Relaxed surfaces of HgZn3 (P63/mmc)

Miller indices refer to the conventional cell with roughly a = 5.3 Å, c = 5.6 Å. A slab's termination, or an adsorbate's site, needn't be the most stable one. Unless it was free, the lattice is the bulk crystal's, which may come from another functional.

A (0001) slab (6 Hg and 18 Zn atoms), relaxed in r2SCAN:
24
Lattice="5.3502 0 0 -2.6751 4.6334 0 0 0 28.0454" pbc="T T F"
Hg 0 3.089 6.748
Zn 1.339 0.773 7.06
Zn 4.011 0.773 7.06
Zn 2.675 3.087 7.06
Zn 0 1.546 9.662
Zn -1.337 3.861 9.662
Zn 1.337 3.861 9.662
Hg 2.675 1.544 9.786
Zn 1.329 0.767 12.447
Zn 4.022 0.767 12.447
Zn 2.675 3.099 12.447
Hg 0 3.089 12.749
Hg 2.675 1.544 15.296
Zn 0 1.534 15.598
Zn -1.347 3.866 15.598
Zn 1.347 3.866 15.598
Hg 0 3.089 18.26
Zn 1.339 0.773 18.383
Zn 4.012 0.773 18.383
Zn 2.675 3.088 18.383
Zn 0 1.547 20.986
Zn -1.336 3.86 20.986
Zn 1.336 3.86 20.986
Hg 2.675 1.544 21.297

A (30-32) slab (16 Hg and 48 Zn atoms), relaxed in r2SCAN with the first 24 atoms held:
64
Lattice="5.3502 0 0 0 19.087 0 0 0 24.2729" pbc="T T F"
Zn 1.333 8.136 10.448
Zn 4.017 8.136 10.448
Zn 1.333 11.315 10.452
Zn 4.017 11.315 10.452
Zn 0 14.12 11.129
Hg 2.675 14.122 11.125
Hg 0 17.303 11.125
Zn 2.675 17.305 11.121
Zn 1.342 1.024 11.798
Zn 4.009 1.024 11.798
Zn 1.342 4.202 11.802
Zn 4.009 4.202 11.802
Hg 0 7.01 12.475
Zn 2.675 7.008 12.479
Zn 0 10.193 12.471
Hg 2.675 10.191 12.475
Zn 1.333 12.998 13.148
Zn 4.017 12.998 13.148
Zn 1.333 16.177 13.152
Zn 4.017 16.177 13.152
Hg 0 3.079 13.825
Zn 2.675 3.081 13.821
Zn 0 18.982 13.829
Hg 2.675 18.985 13.825
Hg 2.675 3.274 6.828
Zn 5.349 3.286 7.208
Zn 1.303 5.659 7.426
Zn 4.043 5.65 7.417
Zn 1.335 0.913 7.461
Zn 4.021 0.912 7.465
Hg 1.337 10.211 7.56
Hg 0.006 17.579 7.83
Zn 4.014 10.206 7.942
Zn 2.686 7.817 8.118
Zn 5.335 7.851 8.119
Hg 5.34 12.936 8.146
Zn 2.681 17.548 8.333
Zn 2.68 12.568 8.489
Zn 1.348 15.307 8.893
Zn 3.998 15.298 8.87
Zn 0 4.804 9.637
Zn 2.68 0.692 9.689
Hg 0.009 2.014 9.714
Hg 2.677 5.363 9.822
Zn 1.377 5.693 14.427
Zn 3.98 8.715 14.363
Zn 1.288 8.818 14.35
Zn 3.974 5.961 14.58
Zn 2.664 14.719 15.039
Zn 5.331 14.743 15.026
Zn 1.303 17.171 15.741
Zn 3.969 12.442 15.778
Zn 5.272 10.127 16.112
Hg 1.302 12.516 16.106
Zn 2.651 10.077 16.192
Zn 3.988 2.434 16.255
Zn 1.335 2.466 16.289
Hg 3.977 16.91 16.293
Zn 5.338 4.804 16.488
Zn 2.642 0.246 16.602
Zn 5.341 0.239 16.557
Zn 3.84 7.598 16.829
Hg 2.664 4.877 16.892
Hg 1.136 7.671 17.301

A (10-11) slab (12 Hg and 36 Zn atoms), relaxed in r2SCAN with the first 20 atoms held:
48
Lattice="5.3502 0 0 0 14.4784 0 0 0 24.8237" pbc="T T F"
Hg 0 5.502 10.63
Zn 2.675 5.499 10.634
Zn 0 12.738 10.634
Hg 2.675 12.741 10.63
Hg 0 1.388 11.223
Zn 2.675 1.391 11.22
Zn 0 8.63 11.22
Hg 2.675 8.627 11.223
Zn 1.342 4.02 12.408
Zn 4.009 4.02 12.408
Zn 1.333 11.26 12.408
Zn 4.017 11.26 12.408
Zn 1.342 7.143 13.005
Zn 4.009 7.143 13.005
Zn 1.333 14.382 13.005
Zn 4.017 14.382 13.005
Zn 0 2.533 14.194
Hg 2.675 2.536 14.19
Hg 0 9.775 14.19
Zn 2.675 9.772 14.194
Hg 4.33 4.819 7.321
Hg 5.342 1.488 7.864
Hg 0.063 11.327 7.858
Zn 1.645 4.933 7.973
Zn 2.745 11.308 7.988
Zn 2.678 1.364 8.181
Zn 0.18 7.096 8.339
Zn 2.853 7.091 8.301
Zn 1.382 13.616 8.315
Zn 4.018 13.602 8.318
Zn 1.455 9.229 8.834
Zn 4.118 9.191 8.859
Zn 3.924 3.159 9.641
Zn 1.367 3.094 9.658
Zn 5.332 5.379 14.438
Zn 2.683 5.433 14.455
Zn 0.005 12.782 14.601
Hg 2.682 12.645 14.681
Zn 4.025 0.884 15.835
Zn 1.318 0.898 15.854
Zn 3.998 7.09 16.018
Hg 1.313 6.923 16.287
Zn 2.687 9.191 16.824
Zn 5.306 9.193 16.9
Zn 1.334 11.362 16.95
Zn 3.984 11.385 17.035
Zn 2.669 13.678 17.354
Hg 5.348 13.675 17.564

A (21-32) slab (16 Hg and 48 Zn atoms), relaxed in r2SCAN with the first 24 atoms held:
64
Lattice="7.7177 0 0 -0.2996 12.056 0 0 0 25.503" pbc="T T F"
Zn 0.703 3.133 10.773
Hg 4.412 9.157 10.776
Zn 5.491 4.343 11.023
Zn 1.477 10.367 11.019
Zn 7.49 0.728 11.516
Zn 3.487 6.76 11.52
Zn 4.561 1.938 11.767
Hg 0.553 7.97 11.764
Hg 2.557 4.362 12.258
Zn 6.266 10.394 12.255
Zn 7.34 5.573 12.501
Zn 3.337 11.604 12.505
Zn 1.633 1.965 13.002
Zn 5.336 7.989 12.998
Hg 6.416 3.175 13.245
Zn 2.407 9.2 13.248
Zn 4.412 5.599 13.736
Hg 0.403 11.624 13.739
Zn 5.486 0.778 13.983
Zn 1.483 6.81 13.987
Zn 3.481 3.195 14.48
Zn 7.196 9.226 14.484
Zn 0.553 4.405 14.73
Hg 4.262 10.437 14.727
Zn 2.915 2.123 7.298
Hg 0.253 1.687 7.476
Zn 2.082 11.798 7.494
Hg 6.635 10.932 7.598
Zn 4.856 0.674 7.961
Hg 0.26 7.031 8.018
Zn 1.294 9.575 8.115
Zn 1.772 4.102 8.225
Zn 5.406 8.007 8.158
Zn 3.901 10.148 8.187
Hg 4.359 5.482 8.393
Zn 2.865 7.716 8.888
Zn 7.094 4.561 8.972
Zn 3.877 2.997 9.455
Zn 6.322 2.101 9.582
Zn 7.077 9.321 9.79
Hg 2.359 0.785 10.197
Zn 1.52 5.748 10.183
Zn 5.101 11.79 10.338
Zn 6.188 6.74 10.452
Zn 2.785 0.798 15.051
Zn 3.572 7.804 15.165
Zn 7.453 1.79 15.32
Hg 6.614 6.753 15.306
Zn 1.596 10.273 15.713
Zn 2.65 5.437 15.921
Zn 5.096 4.541 16.048
Zn 1.879 2.977 16.531
Zn 5.809 11.877 16.615
Hg 4.613 2.056 17.11
Zn 7.201 3.436 17.278
Zn 4.773 9.446 17.316
Zn 3.267 11.586 17.345
Zn 7.379 10.019 17.388
Hg 0.995 0.506 17.485
Zn 4.117 6.864 17.542
Hg 2.039 8.661 17.905
Hg 1.002 5.851 18.027
Zn 6.592 7.796 18.009
Zn 6.058 5.415 18.205

A (21-32) slab (16 Hg and 48 Zn atoms), relaxed in r2SCAN with the first 22 atoms held:
64
Lattice="7.7177 0 0 -0.2996 12.056 0 0 0 26" pbc="T T F"
Zn 5.491 4.343 11.023
Zn 1.477 10.367 11.019
Zn 7.49 0.728 11.516
Zn 3.487 6.76 11.52
Zn 4.561 1.938 11.767
Hg 0.553 7.97 11.764
Hg 2.557 4.362 12.258
Zn 6.266 10.394 12.255
Zn 7.34 5.573 12.501
Zn 3.337 11.604 12.505
Zn 1.633 1.965 13.002
Zn 5.336 7.989 12.998
Hg 6.416 3.175 13.245
Zn 2.407 9.2 13.248
Zn 4.412 5.599 13.736
Hg 0.403 11.624 13.739
Zn 5.486 0.778 13.983
Zn 1.483 6.81 13.987
Zn 3.481 3.195 14.48
Zn 7.196 9.226 14.484
Zn 0.553 4.405 14.73
Hg 4.262 10.437 14.727
Hg 7.599 1.733 7.808
Zn 2.586 2.021 7.781
Zn 5.094 2.717 7.922
Zn 4.376 0.29 8.054
Zn 1.568 4.257 8.139
Hg 4.449 5.51 8.08
Hg 6.421 10.788 8.085
Zn 1.441 11.644 8.119
Hg 0.062 6.813 8.164
Zn 3.438 9.924 8.242
Zn 5.405 8.171 8.411
Zn 0.889 9.257 8.639
Zn 6.848 4.336 8.816
Zn 2.803 7.497 8.894
Zn 3.401 3.391 9.844
Zn 1.469 5.693 10.258
Hg 2.351 0.884 10.443
Zn 5.107 11.882 10.396
Zn 6.044 6.784 10.578
Zn 0.425 3.168 10.76
Hg 4.26 9.284 10.824
Hg 6.552 6.763 15.221
Zn 7.527 1.729 15.287
Zn 3.551 7.819 15.251
Zn 2.474 1.023 15.369
Zn 5.553 4.228 15.605
Zn 1.524 10.377 15.742
Hg 2.479 5.398 16.373
Zn 5.913 0.079 16.615
Zn 1.354 2.95 16.96
Zn 7.408 9.345 17.219
Zn 4.907 9.473 17.283
Zn 3.205 11.718 17.333
Zn 7.476 5.012 17.456
Hg 3.92 2.335 17.565
Zn 6.591 2.615 17.56
Zn 3.721 7.174 17.896
Hg 0.565 0.08 18.014
Zn 4.876 4.897 17.989
Zn 6.197 7.216 18
Zn 1.022 7.122 18.114
Hg 2.319 9.406 18.218

A (11-21) slab (10 Hg and 30 Zn atoms), relaxed in r2SCAN with the first 12 atoms held:
40
Lattice="7.7177 0 0 2.1541 7.4109 0 0 0 26.1976" pbc="T T F"
Zn 4.081 2.101 11.895
Hg 7.015 3.335 11.892
Zn 9.019 5.808 11.888
Zn 4.231 7.044 11.892
Zn 7.945 1.134 13.093
Zn 2.232 3.601 13.097
Zn 5.161 4.837 13.101
Hg 7.165 7.31 13.097
Zn 3.156 1.407 14.299
Zn 6.085 2.643 14.302
Zn 8.089 5.11 14.306
Hg 3.306 6.344 14.302
Hg 4.585 6.196 7.693
Hg 7.017 1.693 8.305
Zn 6.288 4.286 8.334
Zn 2.053 1.492 8.423
Zn 4.428 2.567 8.867
Zn 8.783 3.813 9.004
Zn 7.867 6.113 9.283
Zn 2.596 6.94 9.652
Zn 3.736 0.378 9.943
Hg 3.288 4.417 10.509
Zn 5.895 5.411 10.738
Zn 6.166 0.809 10.809
Zn 1.481 1.961 10.963
Zn 3.781 3.725 15.271
Zn 7.103 0.549 15.563
Zn 6.811 7.194 15.743
Hg 8.475 2.908 15.854
Zn 6.049 4.735 15.895
Zn 1.996 5.471 16.535
Zn 2.767 1.208 16.76
Zn 4.199 4.685 17.713
Zn 5.91 6.5 18.005
Zn 8.381 7.325 17.952
Zn 2.212 3.244 18.285
Hg 4.872 2.207 18.445
Zn 7.598 2.073 18.55
Hg 3.345 7.17 18.546
Hg 7.745 4.762 18.818

A (11-21) slab (16 Hg and 48 Zn atoms), relaxed in r2SCAN with the first 12 atoms held:
64
Lattice="7.7177 0 0 2.1541 7.4109 0 0 0 33.4299" pbc="T T F"
Zn 7.015 0.435 15.511
Hg 1.302 2.909 15.508
Zn 4.236 4.143 15.504
Zn 6.241 6.61 15.508
Zn 2.226 0.709 16.717
Hg 5.161 1.943 16.713
Zn 7.165 4.416 16.709
Zn 2.376 5.652 16.713
Zn 8.095 2.209 17.919
Zn 3.306 3.445 17.922
Hg 5.31 5.918 17.919
Zn 8.245 7.152 17.915
Hg 4.833 6.432 7.587
Zn 5.994 3.89 8.191
Hg 3.313 3.999 8.226
Zn 8.467 3.801 8.302
Zn 2.235 1.486 8.533
Hg 7.329 1.334 8.664
Zn 4.667 1.994 9.365
Zn 2.058 6.02 9.502
Zn 7.232 5.411 9.8
Zn 5.521 7.267 10.281
Zn 4.929 4.539 10.596
Zn 5.92 0.263 10.658
Zn 1.837 1.576 11.388
Hg 7.375 3.216 11.555
Zn 3.575 6.393 11.657
Zn 4.257 2.332 11.939
Zn 8.893 5.591 11.945
Zn 7.574 0.808 12.885
Zn 2.311 3.668 13.06
Zn 5.11 4.641 13.123
Hg 7.077 7.296 13.118
Zn 6.163 2.584 14.221
Zn 7.709 4.85 14.157
Zn 3.318 1.588 14.37
Hg 3.484 6.479 14.36
Zn 6.149 3.68 19.021
Zn 3.355 7.377 19.051
Hg 9.077 4.847 19.157
Zn 4.506 1.405 19.293
Hg 7.375 1.708 20.389
Zn 4.338 5.316 20.384
Zn 7.482 6.567 20.445
Zn 2.817 3.03 20.536
Hg 3.289 0.536 21.525
Zn 5.396 3.257 21.464
Zn 2.532 6.817 21.523
Zn 8.156 4.236 21.713
Zn 6.021 5.475 22.597
Zn 1.636 2.194 22.825
Zn 6.864 1.554 22.976
Hg 2.9 4.631 23.124
Zn 8.31 6.467 23.194
Zn 4.213 7.156 23.826
Zn 4.993 2.991 23.952
Zn 6.467 6.428 25.013
Zn 0.725 1.642 25.217
Zn 5.986 0.887 25.254
Zn 4.427 4.988 25.499
Hg 3.415 1.52 25.761
Hg 7.057 3.92 25.756
Zn 2.067 3.817 25.872
Hg 2.222 6.5 26.065

A (11-22) slab (12 Hg and 36 Zn atoms), relaxed in r2SCAN with the first 16 atoms held:
48
Lattice="7.7177 0 0 0 9.2669 0 0 0 24.7467" pbc="T T F"
Zn 0.222 0.77 10.932
Zn 4.081 3.864 10.932
Zn 0.228 5.403 10.926
Zn 4.086 8.497 10.926
Hg 3.156 1.544 11.893
Hg 7.015 3.089 11.893
Zn 3.156 6.173 11.893
Zn 7.015 7.727 11.893
Zn 6.091 0.77 12.854
Zn 2.232 3.864 12.854
Zn 6.085 5.403 12.86
Zn 2.226 8.497 12.86
Zn 1.302 1.54 13.821
Zn 5.161 3.094 13.821
Hg 1.302 6.178 13.821
Hg 5.161 7.722 13.821
Zn 4.041 5.815 7.566
Zn 0.182 8.085 7.566
Zn 6.635 5.833 7.738
Zn 2.776 8.068 7.738
Zn 1.464 5.853 7.771
Zn 5.323 8.047 7.771
Hg 6.692 1.208 7.871
Hg 2.833 3.426 7.871
Zn 4.008 0.974 8.114
Zn 0.149 3.66 8.114
Zn 1.52 1 8.563
Zn 5.379 3.634 8.563
Hg 5.297 6.226 10.153
Hg 1.438 7.675 10.153
Zn 5.327 1.523 10.304
Zn 1.469 3.111 10.304
Zn 3.989 0.858 14.428
Zn 0.13 3.775 14.428
Zn 3.978 5.284 14.38
Zn 0.119 8.616 14.38
Zn 0.024 5.757 16.337
Zn 3.883 8.143 16.337
Zn 2.447 1.154 16.409
Zn 6.306 3.479 16.409
Zn 2.557 5.715 16.555
Zn 6.415 8.185 16.555
Zn 5.048 1.119 16.821
Zn 1.189 3.514 16.821
Hg 5.212 5.893 17.041
Hg 1.353 8.007 17.041
Hg 7.627 1.253 17.206
Hg 3.768 3.38 17.206
